Relaxed crystal structures

BiMn7O12 (C2/m), relaxed in HSE06:
{"group": "C2/m", "cell": {"a": 10.505, "b": 7.318, "c": 7.531, "beta": 134.2}, "sites": [["Bi", "2a", 0, 0, 0], ["Mn", "2b", 0, 0.5, 0], ["Mn", "2c", 0, 0, 0.5], ["Mn", "2d", 0, 0.5, 0.5], ["Mn", "4e", 0.25, 0.25, 0], ["Mn", "4f", 0.25, 0.25, 0.5], ["O", "4i", 0.3059, 0, 0.141], ["O", "4i", 0.3164, 0, 0.4964], ["O", "8j", 0.0163, 0.175, 0.3299], ["O", "8j", 0.1706, 0.3093, 0.1526]]}

BiAlO3 (Pcca), relaxed in HSE06:
{"group": "Pcca", "cell": {"a": 5.34, "b": 5.034, "c": 9.947}, "sites": [["Bi", "4d", 0.25, 0, 0.107], ["Al", "4e", 0.25, 0.5, 0.3528], ["O", "4c", 0, 0.3842, 0.25], ["O", "8f", 0.1097, 0.2353, 0.9441]]}

Bi2PdO4 (P4/ncc), relaxed in HSE06:
{"group": "P4/ncc", "origin": 2, "cell": {"a": 8.677, "c": 5.98}, "sites": [["Bi", "8f", 0.924, 0.076, 0.25], ["Pd", "4c", 0.25, 0.25, 0.0795], ["O", "16g", 0.0458, 0.3611, 0.0847]]}

BiFeO3 (Pcca), relaxed in HSE06:
{"group": "Pcca", "cell": {"a": 5.465, "b": 5.201, "c": 10.155}, "sites": [["Bi", "4d", 0.25, 0, 0.1044], ["Fe", "4e", 0.25, 0.5, 0.3575], ["O", "4c", 0, 0.3746, 0.25], ["O", "8f", 0.0956, 0.2274, 0.95]]}

BiFeO3 (Pcca), relaxed in r2SCAN+U:
{"group": "Pcca", "cell": {"a": 5.456, "b": 5.234, "c": 10.043}, "sites": [["Bi", "4d", 0.25, 0, 0.1086], ["Fe", "4e", 0.25, 0.5, 0.36], ["O", "4c", 0, 0.3715, 0.25], ["O", "8f", 0.0924, 0.2275, 0.951]]}
